Relaxed structures from a DFT study of gaseous NbMe5; name: pentamethylniobium

They can include metastable forms and fragments. An ion may have rearranged or come apart. Learned potentials proposed many of the starting structures.

The neutral form of NbMe5 (5 C, 15 H and 1 Nb atoms, singlet), relaxed in ωB97X-D3(BJ):
21
pbc="F F F"
Nb -0.236 -0.072 -0.044
C -0.046 1.261 1.65
H 0.966 1.669 1.8
H -0.355 0.741 2.572
H -0.738 2.106 1.485
C -2.253 -0.694 -0.388
H -2.285 -1.666 -0.915
H -2.798 0.044 -1.006
H -2.8 -0.807 0.566
C 0.293 1.738 -1.105
H 0.084 1.573 -2.177
H -0.342 2.571 -0.757
H 1.348 2.036 -1.001
C 1.167 -0.917 -1.457
H 2.22 -0.662 -1.263
H 1.066 -2.017 -1.426
H 0.907 -0.578 -2.475
C 0.827 -1.394 1.299
H 0.24 -1.471 2.232
H 0.891 -2.4 0.851
H 1.844 -1.062 1.559

The cation of NbMe5 (5 C, 15 H and 1 Nb atoms, charge +1, doublet), relaxed in ωB97X-D3(BJ):
21
pbc="F F F"
Nb 0.112 -0.225 -0.308
C -0.697 1.39 1.913
H 0.292 1.773 2.182
H -1.127 0.595 2.529
H -1.38 2.055 1.377
C -1.946 -0.517 -0.253
H -2.179 -1.208 -1.087
H -2.499 0.425 -0.411
H -2.27 -0.985 0.693
C 0.724 1.679 -0.877
H 1.188 1.565 -1.876
H -0.126 2.378 -0.961
H 1.478 2.092 -0.184
C 0.704 -1.406 -1.937
H 1.797 -1.335 -2.079
H 0.433 -2.462 -1.756
H 0.2 -1.06 -2.858
C 1.171 -1.059 1.274
H 0.498 -1.463 2.051
H 1.755 -1.896 0.843
H 1.872 -0.337 1.728

The anion of NbMe5 (5 C, 15 H and 1 Nb atoms, charge -1, doublet), relaxed in ωB97X-D3(BJ):
21
pbc="F F F"
Nb -0.203 -0.078 -0.041
C -0.26 1.34 1.694
H 0.764 1.537 2.07
H -0.809 0.85 2.528
H -0.731 2.324 1.501
C -2.232 -0.805 -0.464
H -2.188 -1.811 -0.926
H -2.788 -0.138 -1.149
H -2.813 -0.89 0.476
C 0.35 1.798 -1.09
H -0.649 1.958 -1.564
H 0.556 2.697 -0.481
H 1.089 1.744 -1.91
C 1.234 -0.917 -1.544
H 2.279 -0.726 -1.228
H 1.113 -2.022 -1.575
H 1.132 -0.529 -2.577
C 0.867 -1.418 1.376
H 0.389 -1.486 2.374
H 1.027 -2.447 0.993
H 1.873 -0.981 1.538
